Relaxed surfaces of TiPt2O6 (C2/m)

Miller indices refer to the conventional cell with roughly a = 14.4 Å, b = 3.1 Å, c = 4.5 Å, beta = 90.3°. A slab's termination, or an adsorbate's site, needn't be the most stable one. Unless it was free, the lattice is the bulk crystal's, which may come from another functional.

A (201) slab (18 O, 6 Pt and 3 Ti atoms), relaxed in r2SCAN+U:
27
Lattice="3.09 0 0 1.545 8.776 0 0 0 25.7003" pbc="T T F"
O 1.545 8.504 7.422
O 3.09 6.161 8.41
Pt 3.09 8.179 8.598
O 1.545 1.392 8.88
O 1.545 3.74 9.159
Ti 3.09 2.517 9.257
Pt 1.545 5.727 9.645
O 1.545 7.708 9.89
O 3.09 5.389 10.892
O 3.09 2.246 11.088
O 3.09 8.711 12.134
Pt 1.545 1.967 12.339
O 1.545 3.922 12.68
Ti 3.09 5.132 12.85
O 1.545 6.342 13.021
Pt 1.545 8.297 13.361
O 3.09 1.553 13.566
O 3.09 8.017 14.613
O 3.09 4.875 14.808
O 1.545 2.556 15.81
Pt 1.545 4.537 16.055
Ti 3.09 7.747 16.443
O 1.545 6.523 16.541
O 3.09 0.096 16.82
Pt 3.09 2.085 17.103
O 3.09 4.103 17.29
O 1.545 1.76 18.279

A (001) slab (18 O, 6 Pt and 3 Ti atoms), relaxed in r2SCAN+U with the first 9 atoms held:
27
Lattice="3.09 0 0 1.545 7.2386 0 0 0 27.8019" pbc="T T F"
O 3.09 3.726 11.859
O 1.545 6.226 12.11
Pt 1.545 2.74 12.731
Pt 3.09 5.369 13.041
O 3.09 1.884 13.661
O 1.545 4.384 13.912
O 3.09 6.898 14.338
Ti 3.09 0.581 15.14
O 1.545 1.502 15.943
O 3.09 3.413 7.381
O 1.545 5.916 7.662
Pt 1.545 2.414 8.245
Pt 3.09 5.087 8.537
O 3.09 1.433 9.005
O 1.545 4.086 9.386
O 3.09 6.6 9.862
Ti 3.09 0.269 10.621
O 1.545 1.247 11.4
O 3.09 3.997 16.33
O 1.545 6.55 16.647
Pt 1.545 3.05 17.218
Pt 3.09 5.668 17.556
O 3.09 2.222 18.193
O 1.545 4.669 18.414
O 3.09 7.081 18.916
Ti 3.09 1.012 19.623
O 1.545 1.55 20.513

A (401) slab (24 O, 8 Pt and 4 Ti atoms), relaxed in r2SCAN+U:
36
Lattice="3.09 0 0 1.545 11.9362 0 0 0 26.4864" pbc="T T F"
O 1.545 6.636 7.578
O 3.09 10.892 8.273
O 3.09 3.373 8.748
Pt 3.09 6.381 8.703
O 3.09 1.073 9.16
Ti 1.545 2.415 9.186
Pt 1.545 11.072 9.467
O 1.545 6.094 9.905
O 1.545 9.112 10.091
O 3.09 11.143 10.808
O 1.545 2.701 11.062
Pt 3.09 9.232 11.393
O 3.09 7.257 11.833
Ti 1.545 6.068 11.898
O 3.09 4.808 11.955
Pt 3.09 2.851 12.33
O 1.545 9.478 12.639
O 3.09 0.878 12.849
O 1.545 2.882 13.637
O 1.545 6.217 13.847
Pt 1.545 0.908 14.157
O 3.09 10.888 14.532
Ti 1.545 9.627 14.589
O 3.09 8.438 14.653
Pt 3.09 6.464 15.093
O 3.09 1.059 15.425
O 3.09 4.553 15.679
O 1.545 6.583 16.396
O 1.545 9.602 16.582
Pt 1.545 4.624 17.019
Ti 3.09 1.345 17.3
O 1.545 2.686 17.326
O 1.545 0.386 17.738
Pt 3.09 9.315 17.783
O 3.09 4.804 18.214
O 1.545 9.06 18.908

A (20-1) slab (18 O, 6 Pt and 3 Ti atoms), relaxed in r2SCAN+U:
27
Lattice="3.09 0 0 1.545 8.2831 0 0 0 24.9306" pbc="T T F"
O 3.09 7.826 7.446
O 3.09 4.316 7.541
O 3.09 1.781 7.653
Pt 1.545 3.002 7.683
Ti 1.545 8.154 8.409
O 1.545 6.272 9.109
Pt 3.09 5.078 9.41
O 1.545 3.789 9.57
O 1.545 0.382 9.705
O 3.09 5.713 11.304
O 3.09 2.2 11.416
Pt 1.545 0.907 11.597
O 1.545 7.965 11.926
Ti 1.545 6.072 12.465
O 1.545 4.179 13.004
Pt 3.09 2.954 13.333
O 1.545 1.661 13.515
O 3.09 6.431 13.627
O 3.09 3.479 15.225
O 3.09 0.071 15.361
Pt 3.09 7.066 15.521
O 1.545 5.872 15.821
Ti 1.545 3.99 16.522
Pt 3.09 0.858 17.248
O 1.545 2.08 17.278
O 3.09 7.828 17.39
O 3.09 4.318 17.485
